Relaxed structures: Fm-3m PrH2(111) on F-43m BAs(111)B

3 cells of PrH2(111) on 4 of BAs(111)B, with [11-2] along [10-1]; the film is strained by −0.4% and −0.4% in the plane and +0.3% along its normal. The learned potential PET-MAD placed the film on the substrate, for up to three pairs of terminations. DFT then relaxed up to 6 Å on each side of the interface, with the rest of the substrate held and the rest of the film rigid, and the same atoms of each slab alone.

The interface (32 As, 32 B, 24 H and 12 Pr atoms), relaxed in r2SCAN+rVV10:
100
Lattice="6.7606 0 0 -3.3803 5.8548 0 0 0 48" pbc="T T F"
As -1.663 2.957 6.529
B -0.207 2.083 8.029
B 3.592 2.073 8.017
B -1.673 4.651 8.081
B 1.708 4.896 8.312
As 0.042 0.033 8.541
As 3.377 0.029 8.541
As 1.701 2.927 8.542
As 5.051 2.939 9.175
B 0.003 0.014 10.746
B 3.379 0.015 10.745
B 1.688 2.916 10.763
B 5.073 2.915 11.094
As 5.07 0.942 11.524
As 1.693 0.97 11.463
As 0.022 3.932 11.521
As 3.355 3.919 11.517
B 1.69 0.976 13.579
B 5.07 0.976 13.579
B 0 3.903 13.579
B 3.38 3.903 13.579
As 0 1.952 14.269
As 3.38 1.952 14.269
As -1.69 4.879 14.269
As 1.69 4.879 14.269
B 0 1.952 16.339
B 3.38 1.952 16.339
B -1.69 4.879 16.339
B 1.69 4.879 16.339
As 0 0 17.029
As 3.38 0 17.029
As -1.69 2.927 17.029
As 1.69 2.927 17.029
B 0 0 19.099
B 3.38 0 19.099
B -1.69 2.927 19.099
B 1.69 2.927 19.099
As 1.69 0.976 19.789
As 5.07 0.976 19.789
As 0 3.903 19.789
As 3.38 3.903 19.789
B 1.69 0.976 21.859
B 5.07 0.976 21.859
B 0 3.903 21.859
B 3.38 3.903 21.859
As 0 1.952 22.549
As 3.38 1.952 22.549
As -1.69 4.879 22.549
As 1.69 4.879 22.549
B 3.397 1.945 24.512
B 0.028 1.94 24.671
B -1.662 4.87 24.65
B 1.726 4.865 24.673
As 3.415 0.039 25.296
As 5.049 2.893 25.298
As -3.338 5.842 25.334
As 1.763 2.886 25.358
B 3.446 0.804 27.208
B 4.378 2.489 27.206
B 2.532 2.448 27.288
B -3.316 5.851 27.374
As 5.199 0.932 28.235
As 1.732 0.824 28.346
As 3.507 4.002 28.336
H 0.463 2.632 30.285
Pr -0.658 4.559 30.711
H 3.89 0.607 30.908
Pr 2.689 2.551 30.887
Pr 6.194 0.629 30.965
H 5.075 2.545 31.622
H 1.531 4.512 31.607
H 3.923 4.5 31.637
H 1.676 0.659 31.72
H -0.591 4.564 33.112
H 2.835 2.565 33.227
H 6.145 0.612 33.3
Pr 1.677 0.658 34.094
Pr 5.096 2.593 34.074
Pr 1.637 4.498 34.083
H 3.947 0.63 34.847
H 3.923 4.534 34.85
H 0.552 2.569 34.9
H 1.681 0.622 36.407
H 5.062 2.573 36.407
H 1.681 4.525 36.407
Pr 3.936 0.622 37.271
Pr 0.555 2.574 37.271
Pr 3.936 4.526 37.271
H 6.187 0.624 38.16
H 2.807 2.575 38.16
H -0.573 4.527 38.16
H 3.929 0.618 39.717
H 0.549 2.569 39.717
H 3.929 4.521 39.717
Pr 6.187 0.62 40.5
Pr 2.807 2.572 40.5
Pr -0.573 4.523 40.5
H 1.677 0.62 41.453
H 5.058 2.571 41.453
H 1.677 4.523 41.453

The strained slab of Fm-3m PrH2(111) alone (24 H and 12 Pr atoms), relaxed in r2SCAN+rVV10:
36
Lattice="6.7606 0 0 -3.3803 5.8548 0 0 0 25.6" pbc="T T F"
H 4.219 0.467 7.144
H 0.838 2.418 7.144
H 4.219 4.37 7.144
Pr 6.473 0.468 8.097
Pr 3.093 2.419 8.097
Pr -0.288 4.371 8.097
H 1.965 0.467 8.799
H 5.346 2.419 8.799
H 1.965 4.37 8.799
H 6.472 0.464 10.393
H 3.091 2.416 10.393
H -0.289 4.368 10.393
Pr 1.965 0.464 11.219
Pr 5.345 2.416 11.219
Pr 1.965 4.367 11.219
H 4.219 0.465 12.055
H 0.839 2.417 12.055
H 4.219 4.369 12.055
H 1.967 0.466 13.585
H 5.347 2.418 13.585
H 1.967 4.37 13.585
Pr 4.221 0.467 14.449
Pr 0.841 2.419 14.449
Pr 4.221 4.37 14.449
H 6.473 0.468 15.338
H 3.093 2.42 15.338
H -0.288 4.372 15.338
H 4.215 0.463 16.895
H 0.834 2.414 16.895
H 4.215 4.366 16.895
Pr 6.473 0.465 17.678
Pr 3.093 2.417 17.678
Pr -0.288 4.368 17.678
H 1.963 0.465 18.631
H 5.343 2.416 18.631
H 1.963 4.368 18.631

The interface (32 As, 32 B, 24 H and 12 Pr atoms), relaxed in r2SCAN+rVV10:
100
Lattice="6.7606 0 0 -3.3803 5.8548 0 0 0 48" pbc="T T F"
B 1.694 1.057 7.362
B 0.07 3.866 7.361
B 3.316 3.871 7.363
As -0.113 1.885 7.504
As 3.495 1.893 7.502
As 1.692 5.016 7.503
As -1.687 4.883 7.563
B -0.004 1.949 9.652
B 3.39 1.949 9.652
B -1.687 4.881 9.709
B 1.693 4.89 9.651
As 1.693 2.931 10.343
As -0.001 0.005 10.358
As 3.387 0.005 10.357
As -1.688 2.926 10.357
B 0 0 12.415
B 3.38 0 12.415
B -1.69 2.927 12.415
B 1.69 2.927 12.415
As 1.69 0.976 13.105
As 5.07 0.976 13.105
As 0 3.903 13.105
As 3.38 3.903 13.105
B 1.69 0.976 15.175
B 5.07 0.976 15.175
B 0 3.903 15.175
B 3.38 3.903 15.175
As 0 1.952 15.865
As 3.38 1.952 15.865
As -1.69 4.879 15.865
As 1.69 4.879 15.865
B 0 1.952 17.935
B 3.38 1.952 17.935
B -1.69 4.879 17.935
B 1.69 4.879 17.935
As 0 0 18.625
As 3.38 0 18.625
As -1.69 2.927 18.625
As 1.69 2.927 18.625
B 0 0 20.695
B 3.38 0 20.695
B -1.69 2.927 20.695
B 1.69 2.927 20.695
As 1.69 0.976 21.385
As 5.07 0.976 21.385
As 0 3.903 21.385
As 3.38 3.903 21.385
B 1.697 0.966 23.446
B 5.06 0.977 23.441
B 0.007 3.914 23.45
B 3.382 3.906 23.475
As -0.001 1.949 24.096
As 3.374 1.941 24.15
As -1.675 4.88 24.159
As 1.687 4.899 24.153
B 0 1.951 26.101
B 3.381 1.885 26.213
B -1.623 4.907 26.228
B 1.64 4.931 26.222
As 1.727 2.964 26.921
As 5.019 2.946 26.966
As 3.4 5.794 26.998
As 3.386 0.011 27.098
B 0.026 1.986 27.899
H 2.495 2.103 29.684
H -0.959 4.067 29.67
Pr 1.279 3.98 29.841
Pr 1.3 0.183 29.873
Pr 4.768 2.099 29.933
H 5.818 0.097 30.095
H 3.585 4.021 30.725
H 3.533 0.13 30.78
H 0.23 2.136 30.873
H 1.3 0.152 32.301
H 4.708 2.084 32.348
H 1.335 4.053 32.291
Pr 3.557 0.137 33.175
Pr 0.206 2.119 33.202
Pr 3.579 4.042 33.189
H 5.826 0.147 33.965
H 2.458 2.097 33.979
H -0.941 4.051 33.984
H 3.572 0.142 35.523
H 0.192 2.094 35.523
H 3.572 4.045 35.523
Pr 5.827 0.143 36.388
Pr 2.446 2.095 36.388
Pr -0.934 4.046 36.388
H 1.318 0.144 37.277
H 4.698 2.096 37.277
H 1.318 4.047 37.277
H 5.82 0.138 38.834
H 2.44 2.09 38.834
H -0.941 4.042 38.834
Pr 1.318 0.141 39.617
Pr 4.698 2.092 39.617
Pr 1.318 4.044 39.617
H 3.568 0.14 40.569
H 0.188 2.092 40.569
H 3.568 4.043 40.569
